Relaxed structures: Fm-3m PbS(100) on P4/nmm ThOTe(001)

1 cell of PbS(100) on 1 of ThOTe(001), with [01-1] along [100]; the film is strained by −1.7% and −1.7% in the plane and +0.7% along its normal. The learned potential PET-MAD placed the film on the substrate, for up to three pairs of terminations. DFT then relaxed up to 6 Å on each side of the interface, with the rest of the substrate held and the rest of the film rigid, and the same atoms of each slab alone.

The interface (6 O, 8 Pb, 8 S, 6 Te and 6 Th atoms), relaxed in r2SCAN+rVV10:
34
Lattice="4.1307 0 0 0 4.1307 0 0 0 60.48" pbc="T T F"
Te 2.063 0 7.722
Th 4.127 2.065 9.273
O 2.065 2.066 10.515
O 0 4.13 10.514
Th 2.063 0.001 11.782
Te 0 2.065 13.25
Te 2.065 0 15.378
Th 0 2.065 16.866
O 0 0 18.147
O 2.065 2.065 18.147
Th 2.065 0 19.428
Te 0 2.065 20.916
Te 2.065 0 23.044
Th 0 2.066 24.524
O 0.001 0.001 25.801
O 2.067 2.066 25.801
Th 2.066 0.001 27.065
Te 0.001 2.066 28.615
S 2.081 0.027 31.923
Pb 0.017 2.094 31.981
Pb 2.082 0.026 34.798
S 0.016 2.091 34.822
S 2.083 0.029 37.84
Pb 0.017 2.094 37.84
Pb 2.083 0.029 40.834
S 0.017 2.094 40.834
S 2.083 0.029 43.827
Pb 0.017 2.094 43.827
Pb 2.083 0.029 46.82
S 0.017 2.094 46.82
Pb 0.021 2.094 49.928
S 2.088 0.028 49.987
S 0.02 2.096 52.718
Pb 2.084 0.025 52.789

The strained slab of Fm-3m PbS(100) alone (8 Pb and 8 S atoms), relaxed in r2SCAN+rVV10:
16
Lattice="4.1307 0 0 0 4.1307 0 0 0 34.56" pbc="T T F"
Pb 0.025 2.098 6.821
S 2.092 0.039 6.894
S 0.026 2.101 9.623
Pb 2.09 0.036 9.682
S 2.087 0.036 12.79
Pb 0.022 2.102 12.79
Pb 2.087 0.036 15.784
S 0.022 2.102 15.784
S 2.087 0.036 18.777
Pb 0.022 2.102 18.777
Pb 2.087 0.036 21.77
S 0.022 2.102 21.77
S 2.093 0.035 24.937
Pb 0.025 2.102 24.878
Pb 2.089 0.032 27.739
S 0.024 2.104 27.668
